Relaxed point defects in Cu3Ni5 (R-3m)

Each is one defect in a periodic cell, named by the atoms that it adds and removes. Nearby atoms may have rearranged, and its site needn't be the most stable one. Unless it was free, the lattice is the bulk crystal's, which may come from another functional.

One Ni vacancy (Cu39Ni64, net moment 43 μB), relaxed in r2SCAN:
103
Lattice="-6.2035 -6.4468 0 8.6849 -2.1489 0 -19.8511 -5.7305 16.2548" pbc="T T T"
Cu 2.48 -4.295 0
Cu 4.961 -4.3 0
Cu 3.725 -2.149 0
Cu -7.444 -7.165 2.09
Cu -4.961 -7.162 2.09
Cu -2.48 -7.162 2.087
Cu -0.001 -7.163 2.087
Cu -6.205 -5.014 2.09
Cu -3.722 -5.013 2.087
Cu -1.241 -5.014 2.081
Cu 1.239 -5.014 2.087
Cu 3.721 -5.014 2.092
Cu -2.481 -2.867 2.087
Cu 0 -2.866 2.087
Cu 2.482 -2.865 2.092
Cu 4.963 -2.866 2.092
Ni -11.166 -7.879 4.147
Ni -8.685 -7.881 4.145
Ni -6.203 -7.88 4.147
Ni -3.721 -7.879 4.145
Ni -1.24 -7.879 4.146
Ni -7.444 -5.731 4.147
Ni -4.963 -5.73 4.147
Ni -2.48 -5.73 4.145
Ni -0.001 -5.729 4.145
Ni -6.204 -3.581 4.145
Ni -3.722 -3.582 4.146
Ni -1.241 -3.583 4.145
Ni 1.24 -3.582 4.146
Ni -12.407 -8.595 6.137
Ni -9.926 -8.596 6.137
Ni -7.444 -8.596 6.134
Ni -4.962 -8.595 6.136
Ni -11.166 -6.447 6.137
Ni -8.684 -6.448 6.136
Ni -6.203 -6.447 6.141
Ni -3.722 -6.447 6.134
Ni -1.238 -6.449 6.14
Ni -7.444 -4.298 6.134
Ni -4.964 -4.298 6.136
Ni -2.485 -4.3 6.14
Ni 0 -4.294 6.14
Ni -16.129 -9.312 8.133
Ni -13.647 -9.314 8.132
Ni -11.167 -9.314 8.132
Ni -8.684 -9.311 8.132
Ni -6.204 -9.309 8.136
Ni -12.408 -7.161 8.132
Ni -9.923 -7.163 8.132
Ni -7.441 -7.161 8.137
Ni -4.966 -7.162 8.137
Ni -11.168 -5.014 8.132
Ni -8.681 -5.015 8.136
Ni -6.203 -5.018 8.137
Ni -3.725 -5.017 8.136
Ni -17.372 -10.031 10.128
Ni -14.885 -10.029 10.128
Ni -12.407 -10.042 10.132
Ni -9.927 -10.031 10.127
Ni -16.13 -7.877 10.128
Ni -13.649 -7.876 10.127
Ni -11.166 -7.879 10.125
Ni -8.673 -7.873 10.132
Ni -12.419 -5.724 10.132
Ni -9.922 -5.731 10.127
Ni -6.204 -7.861 10.153
Ni -7.428 -5.74 10.153
Ni -4.979 -5.74 10.153
Ni -13.646 -10.759 12.106
Ni -11.179 -10.752 12.105
Ni -18.624 -10.74 12.106
Ni -16.129 -10.747 12.111
Ni -17.372 -8.594 12.111
Ni -14.886 -8.595 12.111
Ni -12.41 -8.596 12.109
Ni -9.923 -8.598 12.109
Ni -8.672 -6.454 12.105
Ni -16.118 -6.438 12.106
Ni -13.648 -6.432 12.105
Ni -11.165 -6.444 12.109
Cu -22.32 -11.454 14.124
Cu -19.863 -11.454 14.124
Cu -21.092 -9.326 14.124
Cu -17.374 -11.459 14.162
Cu -14.883 -11.466 14.153
Cu -18.618 -9.314 14.153
Cu -16.129 -9.312 14.166
Cu -13.647 -9.317 14.162
Cu -11.166 -9.315 14.16
Cu -17.365 -7.16 14.162
Cu -14.886 -7.156 14.153
Cu -12.409 -7.162 14.16
Cu -9.923 -7.162 14.16
Cu -23.571 -12.174 16.248
Cu -21.091 -12.176 16.236
Cu -18.614 -12.176 16.248
Cu -22.331 -10.03 16.236
Cu -19.853 -10.029 16.236
Cu -21.091 -7.883 16.248
Cu -16.132 -12.176 16.253
Cu -18.607 -7.877 16.253
Cu -13.647 -7.883 16.253
Cu -11.166 -7.879 16.252

One Cu vacancy (Cu38Ni65, net moment 43.9 μB), relaxed in r2SCAN:
103
Lattice="-6.2035 -6.4468 0 8.6849 -2.1489 0 -19.8511 -5.7305 16.2548" pbc="T T T"
Cu -1.236 -6.451 0.004
Cu 1.258 -6.48 0.001
Cu 3.703 -6.479 -0.001
Cu -3.759 -6.446 0.001
Cu -2.487 -4.3 0.004
Cu 0.001 -4.292 0.004
Cu -1.221 -2.117 0.001
Cu 1.223 -2.116 -0.001
Cu 6.241 -2.15 -0.001
Cu -7.433 -7.156 2.068
Cu -4.975 -7.157 2.068
Cu -2.491 -7.16 2.086
Cu 0.002 -7.168 2.083
Cu -6.203 -5.028 2.068
Cu -3.727 -5.014 2.083
Cu -1.241 -5.014 2.094
Cu 1.243 -5.024 2.086
Cu 3.723 -5.018 2.081
Cu -2.474 -2.858 2.086
Cu 0.003 -2.861 2.083
Cu 2.477 -2.864 2.081
Cu 4.966 -2.862 2.081
Ni -11.166 -7.879 4.135
Ni -8.685 -7.878 4.141
Ni -6.204 -7.878 4.131
Ni -3.724 -7.88 4.141
Ni -1.243 -7.878 4.139
Ni -7.443 -5.731 4.131
Ni -4.964 -5.731 4.131
Ni -2.482 -5.729 4.143
Ni -0.001 -5.732 4.143
Ni -6.202 -3.583 4.141
Ni -3.72 -3.58 4.139
Ni -1.239 -3.581 4.143
Ni 1.241 -3.584 4.139
Ni -12.406 -8.597 6.13
Ni -9.925 -8.595 6.13
Ni -7.443 -8.595 6.13
Ni -4.964 -8.596 6.129
Ni -11.168 -6.447 6.13
Ni -8.684 -6.446 6.129
Ni -6.203 -6.447 6.127
Ni -3.724 -6.447 6.13
Ni -1.241 -6.447 6.132
Ni -7.444 -4.299 6.13
Ni -4.962 -4.299 6.129
Ni -2.482 -4.298 6.132
Ni 0 -4.298 6.132
Ni -13.647 -9.312 8.128
Ni -11.166 -9.312 8.127
Ni -8.685 -9.311 8.128
Ni -6.203 -9.312 8.127
Ni -12.407 -7.164 8.127
Ni -9.926 -7.163 8.127
Ni -7.443 -7.163 8.128
Ni -4.963 -7.162 8.128
Ni -11.167 -5.015 8.128
Ni -8.685 -5.015 8.127
Ni -6.204 -5.015 8.128
Ni -3.723 -5.014 8.127
Ni -9.926 -2.865 8.127
Ni -17.37 -10.029 10.122
Ni -14.888 -10.029 10.122
Ni -12.408 -10.027 10.126
Ni -9.926 -10.027 10.125
Ni -16.129 -7.879 10.122
Ni -13.646 -7.88 10.125
Ni -11.166 -7.879 10.127
Ni -8.686 -7.881 10.126
Ni -6.202 -7.88 10.125
Ni -12.406 -5.731 10.126
Ni -9.927 -5.732 10.125
Ni -7.445 -5.732 10.125
Ni -4.963 -5.729 10.125
Ni -18.61 -10.742 12.116
Ni -16.131 -10.745 12.112
Ni -13.65 -10.746 12.116
Ni -11.168 -10.744 12.114
Ni -17.369 -8.594 12.112
Ni -14.887 -8.597 12.112
Ni -12.406 -8.595 12.123
Ni -9.927 -8.595 12.123
Ni -16.127 -6.448 12.116
Ni -13.646 -6.446 12.114
Ni -11.166 -6.448 12.123
Ni -8.685 -6.449 12.114
Ni -6.203 -6.447 12.12
Cu -22.336 -11.464 14.174
Cu -19.847 -11.462 14.174
Cu -17.373 -11.465 14.172
Cu -14.896 -11.468 14.169
Cu -21.093 -9.308 14.174
Cu -18.613 -9.302 14.169
Cu -16.129 -9.312 14.161
Cu -13.643 -9.313 14.172
Cu -11.167 -9.299 14.187
Cu -17.372 -7.159 14.172
Cu -14.879 -7.166 14.169
Cu -12.395 -7.169 14.187
Cu -9.937 -7.17 14.187
Cu -17.371 -10.034 16.251
Cu -14.883 -10.026 16.251
Cu -16.134 -7.876 16.251
